Relaxed crystal structures

Sc4TiN4 (I4/m), relaxed in r2SCAN+rVV10:
{"group": "I4/m", "cell": {"a": 6.999, "c": 4.49}, "sites": [["Sc", "8h", 0.1905, 0.3916, 0], ["Ti", "2a", 0, 0, 0], ["N", "8h", 0.0957, 0.7101, 0]]}

Ni5Ir (C2/m), relaxed in r2SCAN+rVV10:
{"group": "C2/m", "cell": {"a": 7.93, "b": 3.557, "c": 5.015, "beta": 108.52}, "sites": [["Ni", "2a", 0, 0, 0], ["Ni", "4i", 0.3327, 0, 0.161], ["Ni", "4i", 0.3339, 0, 0.6715], ["Ir", "2c", 0, 0, 0.5]]}

Ni5Ir (C2/m), relaxed in PBEsol:
{"group": "C2/m", "cell": {"a": 7.927, "b": 3.536, "c": 5.006, "beta": 108.78}, "sites": [["Ni", "2a", 0, 0, 0], ["Ni", "4i", 0.3323, 0, 0.1624], ["Ni", "4i", 0.3333, 0, 0.6694], ["Ir", "2c", 0, 0, 0.5]]}

Nb4N5 (I4/m), relaxed in r2SCAN+rVV10:
{"group": "I4/m", "cell": {"a": 6.864, "c": 4.274}, "sites": [["Nb", "8h", 0.1051, 0.2839, 0], ["N", "2a", 0, 0, 0], ["N", "8h", 0.1928, 0.5924, 0]]}

Rh2AgZn3 (P4/mmm), relaxed in r2SCAN+rVV10:
{"group": "P4/mmm", "cell": {"a": 3.045, "c": 8.934}, "sites": [["Ag", "1a", 0, 0, 0], ["Rh", "2g", 0, 0, 0.3356], ["Zn", "2h", 0.5, 0.5, 0.1853], ["Zn", "1d", 0.5, 0.5, 0.5]]}

Hf3Si2 (P4/mbm), relaxed in r2SCAN+rVV10:
{"group": "P4/mbm", "cell": {"a": 6.988, "c": 3.643}, "sites": [["Hf", "2a", 0, 0, 0], ["Hf", "4h", 0.1733, 0.6733, 0.5], ["Si", "4g", 0.3764, 0.8764, 0]]}
